Relaxed structures from a DFT study of EtOH adsorbed on Ir(111), with a quarter layer of O in fcc hollows (2×2)

They can include metastable forms and reference structures, such as a clean host or a free molecule. Learned potentials proposed many of the starting structures, and made any amorphous part.

A slab (C2H6Ir64O5), relaxed in r2SCAN+rVV10 with the first 32 atoms held:
77
Lattice="10.8437 0 0 -5.4218 9.3909 0 0 0 29" pbc="T T F"
Ir 0 1.565 5
Ir 2.711 1.565 5
Ir 5.422 1.565 5
Ir 8.133 1.565 5
Ir -1.355 3.913 5
Ir 1.355 3.913 5
Ir 4.066 3.913 5
Ir 6.777 3.913 5
Ir -2.711 6.261 5
Ir 0 6.261 5
Ir 2.711 6.261 5
Ir 5.422 6.261 5
Ir -4.066 8.608 5
Ir -1.355 8.608 5
Ir 1.355 8.608 5
Ir 4.066 8.608 5
Ir 1.355 0.783 7.213
Ir 4.066 0.783 7.213
Ir 6.777 0.783 7.213
Ir 9.488 0.783 7.213
Ir 0 3.13 7.213
Ir 2.711 3.13 7.213
Ir 5.422 3.13 7.213
Ir 8.133 3.13 7.213
Ir -1.355 5.478 7.213
Ir 1.355 5.478 7.213
Ir 4.066 5.478 7.213
Ir 6.777 5.478 7.213
Ir -2.711 7.826 7.213
Ir 0 7.826 7.213
Ir 2.711 7.826 7.213
Ir 5.422 7.826 7.213
Ir -1.35 2.349 9.379
Ir 1.363 2.344 9.405
Ir 6.781 2.343 9.399
Ir 4.071 2.351 9.38
Ir -2.703 4.69 9.38
Ir 0 4.69 9.38
Ir 2.719 4.693 9.378
Ir 5.423 4.693 9.382
Ir -4.064 7.043 9.382
Ir -1.351 7.042 9.396
Ir 4.067 7.043 9.399
Ir 1.358 7.052 9.406
Ir -5.417 9.386 9.378
Ir -2.713 9.386 9.377
Ir 0.006 9.387 9.387
Ir 2.702 9.384 9.409
Ir 0.065 1.598 11.632
Ir 2.669 1.59 11.63
Ir 5.473 1.618 11.616
Ir 8.081 1.609 11.624
Ir 1.361 3.848 11.636
Ir -1.351 3.909 11.56
Ir 4.068 3.911 11.56
Ir 6.78 3.855 11.632
Ir -2.66 6.286 11.63
Ir -0.066 6.281 11.622
Ir 2.771 6.281 11.626
Ir 5.367 6.292 11.634
Ir -1.38 8.537 11.607
Ir 4.077 8.544 11.624
Ir -4.065 8.608 11.558
Ir 1.351 8.608 11.627
O 9.498 0.789 12.837
O 1.351 5.482 12.838
O 6.779 5.478 12.846
O 4.099 0.76 12.866
O 0.992 8.631 13.812
H 0.191 9.178 13.867
H 3.48 7.684 14.291
H 7.871 0.564 14.503
C 1.927 9.063 14.851
C 2.87 7.936 15.161
H 2.323 7.044 15.471
H 1.311 9.318 15.716
H 3.543 8.24 15.965

A slab (C2H6Ir64O5), relaxed in r2SCAN+rVV10 with the first 32 atoms held:
77
Lattice="10.8437 0 0 -5.4218 9.3909 0 0 0 29" pbc="T T F"
Ir 0 1.565 5
Ir 2.711 1.565 5
Ir 5.422 1.565 5
Ir 8.133 1.565 5
Ir -1.355 3.913 5
Ir 1.355 3.913 5
Ir 4.066 3.913 5
Ir 6.777 3.913 5
Ir -2.711 6.261 5
Ir 0 6.261 5
Ir 2.711 6.261 5
Ir 5.422 6.261 5
Ir -4.066 8.608 5
Ir -1.355 8.608 5
Ir 1.355 8.608 5
Ir 4.066 8.608 5
Ir 1.355 0.783 7.213
Ir 4.066 0.783 7.213
Ir 6.777 0.783 7.213
Ir 9.488 0.783 7.213
Ir 0 3.13 7.213
Ir 2.711 3.13 7.213
Ir 5.422 3.13 7.213
Ir 8.133 3.13 7.213
Ir -1.355 5.478 7.213
Ir 1.355 5.478 7.213
Ir 4.066 5.478 7.213
Ir 6.777 5.478 7.213
Ir -2.711 7.826 7.213
Ir 0 7.826 7.213
Ir 2.711 7.826 7.213
Ir 5.422 7.826 7.213
Ir -1.35 2.349 9.38
Ir 1.363 2.344 9.404
Ir 6.781 2.343 9.399
Ir 4.071 2.351 9.38
Ir -2.703 4.69 9.38
Ir 0 4.69 9.379
Ir 2.719 4.693 9.378
Ir 5.423 4.693 9.383
Ir -4.064 7.043 9.382
Ir -1.351 7.042 9.396
Ir 4.067 7.043 9.4
Ir 1.358 7.051 9.405
Ir -5.417 9.386 9.377
Ir -2.713 9.386 9.377
Ir 0.006 9.387 9.386
Ir 2.703 9.384 9.409
Ir 0.067 1.598 11.631
Ir 2.669 1.59 11.631
Ir 5.473 1.616 11.618
Ir 8.08 1.611 11.626
Ir 1.361 3.849 11.635
Ir -1.351 3.909 11.56
Ir 4.068 3.912 11.56
Ir 6.779 3.854 11.632
Ir -2.66 6.286 11.63
Ir -0.069 6.279 11.621
Ir 2.774 6.283 11.631
Ir 5.367 6.292 11.636
Ir -1.379 8.537 11.609
Ir 4.078 8.542 11.627
Ir -4.065 8.608 11.558
Ir 1.35 8.608 11.617
O 9.499 0.79 12.834
O 1.351 5.486 12.838
O 6.779 5.478 12.846
O 4.097 0.761 12.864
O 1.048 8.579 13.785
H 0.269 9.142 13.93
H 2.907 8.254 14.522
H 7.811 0.555 14.612
C 2.073 8.912 14.766
C 1.533 8.667 16.151
H 1.223 7.629 16.269
H 0.68 9.317 16.363
H 2.308 8.887 16.886

A slab (C2H6Ir64O5), relaxed in r2SCAN+rVV10 with the first 32 atoms held:
77
Lattice="10.8437 0 0 -5.4218 9.3909 0 0 0 29" pbc="T T F"
Ir 0 1.565 5
Ir 2.711 1.565 5
Ir 5.422 1.565 5
Ir 8.133 1.565 5
Ir -1.355 3.913 5
Ir 1.355 3.913 5
Ir 4.066 3.913 5
Ir 6.777 3.913 5
Ir -2.711 6.261 5
Ir 0 6.261 5
Ir 2.711 6.261 5
Ir 5.422 6.261 5
Ir -4.066 8.608 5
Ir -1.355 8.608 5
Ir 1.355 8.608 5
Ir 4.066 8.608 5
Ir 1.355 0.783 7.213
Ir 4.066 0.783 7.213
Ir 6.777 0.783 7.213
Ir 9.488 0.783 7.213
Ir 0 3.13 7.213
Ir 2.711 3.13 7.213
Ir 5.422 3.13 7.213
Ir 8.133 3.13 7.213
Ir -1.355 5.478 7.213
Ir 1.355 5.478 7.213
Ir 4.066 5.478 7.213
Ir 6.777 5.478 7.213
Ir -2.711 7.826 7.213
Ir 0 7.826 7.213
Ir 2.711 7.826 7.213
Ir 5.422 7.826 7.213
Ir -1.351 2.349 9.379
Ir 1.363 2.344 9.405
Ir 6.781 2.343 9.399
Ir 4.071 2.351 9.38
Ir -2.703 4.69 9.38
Ir 0 4.69 9.379
Ir 2.718 4.693 9.379
Ir 5.423 4.693 9.383
Ir -4.064 7.043 9.382
Ir -1.351 7.042 9.396
Ir 4.067 7.043 9.4
Ir 1.358 7.052 9.406
Ir -5.416 9.386 9.377
Ir -2.713 9.386 9.377
Ir 0.006 9.387 9.386
Ir 2.703 9.383 9.408
Ir 0.065 1.597 11.632
Ir 2.669 1.59 11.632
Ir 5.472 1.616 11.616
Ir 8.083 1.609 11.621
Ir 1.361 3.847 11.636
Ir -1.351 3.909 11.561
Ir 4.068 3.911 11.56
Ir 6.779 3.854 11.631
Ir -2.66 6.286 11.63
Ir -0.069 6.28 11.621
Ir 2.775 6.284 11.631
Ir 5.367 6.292 11.636
Ir -1.378 8.537 11.61
Ir 4.077 8.542 11.626
Ir -4.066 8.608 11.558
Ir 1.351 8.609 11.62
O 9.497 0.789 12.838
O 1.352 5.484 12.835
O 6.778 5.477 12.846
O 4.097 0.761 12.864
O 1.054 8.563 13.797
H 0.225 9.043 13.955
H 7.484 1.627 14.446
H 2.993 8.689 14.408
C 2.017 8.899 14.839
C 7.304 0.943 15.277
H 6.308 1.14 15.682
H 1.831 8.2 15.658
H 8.034 1.156 16.06

A slab (C2H6Ir64O5), relaxed in r2SCAN+rVV10 with the first 32 atoms held:
77
Lattice="10.8437 0 0 -5.4218 9.3909 0 0 0 29" pbc="T T F"
Ir 0 1.565 5
Ir 2.711 1.565 5
Ir 5.422 1.565 5
Ir 8.133 1.565 5
Ir -1.355 3.913 5
Ir 1.355 3.913 5
Ir 4.066 3.913 5
Ir 6.777 3.913 5
Ir -2.711 6.261 5
Ir 0 6.261 5
Ir 2.711 6.261 5
Ir 5.422 6.261 5
Ir -4.066 8.608 5
Ir -1.355 8.608 5
Ir 1.355 8.608 5
Ir 4.066 8.608 5
Ir 1.355 0.783 7.213
Ir 4.066 0.783 7.213
Ir 6.777 0.783 7.213
Ir 9.488 0.783 7.213
Ir 0 3.13 7.213
Ir 2.711 3.13 7.213
Ir 5.422 3.13 7.213
Ir 8.133 3.13 7.213
Ir -1.355 5.478 7.213
Ir 1.355 5.478 7.213
Ir 4.066 5.478 7.213
Ir 6.777 5.478 7.213
Ir -2.711 7.826 7.213
Ir 0 7.826 7.213
Ir 2.711 7.826 7.213
Ir 5.422 7.826 7.213
Ir 1.358 2.347 9.397
Ir 4.072 2.348 9.382
Ir 6.784 2.347 9.4
Ir -1.352 2.356 9.405
Ir -2.695 4.688 9.402
Ir 0.001 4.692 9.392
Ir 2.721 4.691 9.373
Ir 5.425 4.691 9.382
Ir -4.063 7.043 9.38
Ir -1.351 7.038 9.398
Ir 1.359 7.048 9.379
Ir 4.068 7.04 9.405
Ir -5.414 9.386 9.376
Ir -2.71 9.386 9.383
Ir 0.007 9.387 9.381
Ir 2.71 9.387 9.381
Ir 0.068 1.58 11.62
Ir 2.659 1.593 11.633
Ir 5.476 1.595 11.633
Ir 8.068 1.592 11.631
Ir 1.38 3.845 11.607
Ir 6.767 3.842 11.629
Ir -1.345 3.912 11.617
Ir 4.069 3.913 11.558
Ir -2.657 6.309 11.627
Ir -0.052 6.309 11.617
Ir 2.754 6.285 11.632
Ir 5.354 6.296 11.634
Ir -1.354 8.549 11.632
Ir 4.065 8.545 11.635
Ir -4.066 8.604 11.559
Ir 1.359 8.606 11.562
O 4.067 0.782 12.845
O 9.489 0.791 12.838
O 6.768 5.484 12.83
O 1.325 5.457 12.866
O -1.05 3.881 13.787
H -0.256 4.424 13.932
H 7.921 3.623 14.517
H -2.342 5.293 14.614
C -2.066 4.247 14.766
C -1.537 3.976 16.151
H -1.271 2.926 16.265
H -0.659 4.59 16.365
H -2.304 4.226 16.886

A slab (C2H6Ir64O5), relaxed in r2SCAN+rVV10 with the first 32 atoms held:
77
Lattice="10.8437 0 0 -5.4218 9.3909 0 0 0 29" pbc="T T F"
Ir 0 1.565 5
Ir 2.711 1.565 5
Ir 5.422 1.565 5
Ir 8.133 1.565 5
Ir -1.355 3.913 5
Ir 1.355 3.913 5
Ir 4.066 3.913 5
Ir 6.777 3.913 5
Ir -2.711 6.261 5
Ir 0 6.261 5
Ir 2.711 6.261 5
Ir 5.422 6.261 5
Ir -4.066 8.608 5
Ir -1.355 8.608 5
Ir 1.355 8.608 5
Ir 4.066 8.608 5
Ir 1.355 0.783 7.213
Ir 4.066 0.783 7.213
Ir 6.777 0.783 7.213
Ir 9.488 0.783 7.213
Ir 0 3.13 7.213
Ir 2.711 3.13 7.213
Ir 5.422 3.13 7.213
Ir 8.133 3.13 7.213
Ir -1.355 5.478 7.213
Ir 1.355 5.478 7.213
Ir 4.066 5.478 7.213
Ir 6.777 5.478 7.213
Ir -2.711 7.826 7.213
Ir 0 7.826 7.213
Ir 2.711 7.826 7.213
Ir 5.422 7.826 7.213
Ir 1.36 2.347 9.405
Ir 4.071 2.349 9.383
Ir 6.781 2.344 9.399
Ir -1.352 2.35 9.381
Ir -2.704 4.691 9.381
Ir -0.001 4.69 9.38
Ir 2.719 4.691 9.377
Ir 5.423 4.691 9.383
Ir -4.063 7.044 9.383
Ir -1.35 7.041 9.398
Ir 1.359 7.046 9.392
Ir 4.067 7.041 9.4
Ir -5.413 9.386 9.377
Ir -2.709 9.386 9.383
Ir 0.008 9.386 9.388
Ir 2.711 9.387 9.392
Ir 0.054 1.595 11.636
Ir 2.651 1.599 11.637
Ir 5.478 1.61 11.631
Ir 8.076 1.607 11.629
Ir -1.352 3.912 11.561
Ir 1.356 3.851 11.631
Ir 4.066 3.912 11.559
Ir 6.778 3.851 11.633
Ir -2.656 6.291 11.632
Ir -0.062 6.287 11.62
Ir 2.773 6.284 11.622
Ir 5.366 6.293 11.636
Ir -1.366 8.538 11.63
Ir 4.077 8.544 11.624
Ir -4.065 8.608 11.559
Ir 1.356 8.607 11.593
O 4.069 0.779 12.835
O 9.481 0.779 12.843
O 6.778 5.48 12.839
O 1.358 5.487 12.863
H 1.24 8.638 13.404
H 0.992 6.505 14.467
H 2.574 8.103 14.486
C 1.51 8.353 14.542
H 7.215 1.049 14.902
O 0.712 7.313 14.931
H 5.567 0.462 15.224
C 6.627 0.221 15.3
H 6.884 0.075 16.352

A slab (C2H6Ir64O5), relaxed in rev-vdW-DF2 with the first 32 atoms held:
77
Lattice="10.9141 0 0 -5.4571 9.4519 0 0 0 29.1885" pbc="T T F"
Ir 0 1.575 5.033
Ir 2.729 1.575 5.033
Ir 5.457 1.575 5.033
Ir 8.186 1.575 5.033
Ir -1.364 3.938 5.033
Ir 1.364 3.938 5.033
Ir 4.092 3.938 5.033
Ir 6.821 3.938 5.033
Ir -2.729 6.302 5.033
Ir 0 6.302 5.033
Ir 2.729 6.302 5.033
Ir 5.457 6.302 5.033
Ir -4.092 8.664 5.033
Ir -1.364 8.664 5.033
Ir 1.364 8.664 5.033
Ir 4.092 8.664 5.033
Ir 1.364 0.788 7.26
Ir 4.092 0.788 7.26
Ir 6.821 0.788 7.26
Ir 9.55 0.788 7.26
Ir 0 3.15 7.26
Ir 2.729 3.15 7.26
Ir 5.457 3.15 7.26
Ir 8.186 3.15 7.26
Ir -1.364 5.514 7.26
Ir 1.364 5.514 7.26
Ir 4.092 5.514 7.26
Ir 6.821 5.514 7.26
Ir -2.729 7.877 7.26
Ir 0 7.877 7.26
Ir 2.729 7.877 7.26
Ir 5.457 7.877 7.26
Ir -1.359 2.364 9.441
Ir 4.097 2.366 9.442
Ir -2.722 4.722 9.441
Ir 0.001 4.721 9.441
Ir 2.735 4.725 9.44
Ir 5.458 4.724 9.444
Ir -4.092 7.089 9.444
Ir -5.454 9.448 9.439
Ir -2.73 9.448 9.439
Ir 0.005 9.449 9.447
Ir 1.372 2.359 9.474
Ir 6.825 2.36 9.466
Ir -1.361 7.088 9.463
Ir 1.366 7.099 9.467
Ir 4.093 7.089 9.466
Ir 2.719 9.445 9.47
Ir -1.361 3.935 11.635
Ir 4.093 3.937 11.634
Ir -4.092 8.665 11.633
Ir 0.058 1.606 11.705
Ir 2.692 1.597 11.702
Ir 5.502 1.626 11.685
Ir 8.139 1.617 11.696
Ir 1.368 3.88 11.708
Ir 6.823 3.885 11.704
Ir -2.682 6.325 11.702
Ir -0.061 6.317 11.694
Ir 2.784 6.319 11.698
Ir 5.406 6.33 11.708
Ir -1.389 8.6 11.678
Ir 4.104 8.607 11.697
Ir 1.36 8.665 11.701
O 9.558 0.793 12.933
O 1.361 5.519 12.934
O 6.823 5.513 12.938
O 4.13 0.763 12.961
O 0.982 8.691 13.911
H 0.181 9.259 13.955
H 3.468 7.696 14.424
H 7.926 0.544 14.621
C 1.92 9.107 14.964
C 2.841 7.958 15.289
H 2.271 7.069 15.591
H 1.296 9.379 15.829
H 3.51 8.252 16.111

A slab (C2H6Ir64O5), relaxed in vdW-DF2 with the first 32 atoms held:
77
Lattice="11.2731 0 0 -5.6365 9.7628 0 0 0 30.1484" pbc="T T F"
Ir 0 1.627 5.198
Ir 2.818 1.627 5.198
Ir 5.637 1.627 5.198
Ir 8.455 1.627 5.198
Ir -1.409 4.068 5.198
Ir 1.409 4.068 5.198
Ir 4.227 4.068 5.198
Ir 7.045 4.068 5.198
Ir -2.818 6.509 5.198
Ir 0 6.509 5.198
Ir 2.818 6.509 5.198
Ir 5.637 6.509 5.198
Ir -4.227 8.949 5.198
Ir -1.409 8.949 5.198
Ir 1.409 8.949 5.198
Ir 4.227 8.949 5.198
Ir 1.409 0.814 7.499
Ir 4.227 0.814 7.499
Ir 7.045 0.814 7.499
Ir 9.864 0.814 7.499
Ir 0 3.254 7.499
Ir 2.818 3.254 7.499
Ir 5.637 3.254 7.499
Ir 8.455 3.254 7.499
Ir -1.409 5.695 7.499
Ir 1.409 5.695 7.499
Ir 4.227 5.695 7.499
Ir 7.045 5.695 7.499
Ir -2.818 8.136 7.499
Ir 0 8.136 7.499
Ir 2.818 8.136 7.499
Ir 5.637 8.136 7.499
Ir -1.406 2.442 9.742
Ir 4.23 2.443 9.742
Ir -2.81 4.876 9.74
Ir 0.001 4.878 9.742
Ir 2.826 4.879 9.739
Ir 5.637 4.881 9.743
Ir -4.227 7.322 9.743
Ir -5.631 9.758 9.738
Ir -2.82 9.761 9.741
Ir 0.007 9.759 9.749
Ir 1.413 2.439 9.774
Ir 7.045 2.44 9.765
Ir -1.408 7.323 9.764
Ir 1.41 7.332 9.77
Ir 4.226 7.323 9.767
Ir 2.809 9.758 9.772
Ir -1.401 4.063 12.004
Ir 4.229 4.066 12.004
Ir -4.226 8.949 12.004
Ir 0.103 1.679 12.115
Ir 2.734 1.676 12.117
Ir 5.723 1.705 12.092
Ir 8.358 1.702 12.098
Ir 1.417 3.954 12.117
Ir 7.048 3.978 12.11
Ir -2.74 6.552 12.108
Ir -0.115 6.556 12.1
Ir 2.922 6.552 12.101
Ir 5.548 6.56 12.113
Ir -1.435 8.837 12.086
Ir 4.242 8.839 12.1
Ir 1.41 8.949 12.066
O 9.861 0.817 13.241
O 1.403 5.701 13.233
O 4.259 0.794 13.272
O 7.044 5.696 13.274
O 1.061 8.983 14.438
H 0.278 9.561 14.504
H 3.487 7.859 14.997
H 8.271 0.461 15.106
C 2.04 9.395 15.491
C 2.9 8.194 15.853
H 2.283 7.364 16.199
H 1.446 9.734 16.342
H 3.594 8.477 16.649
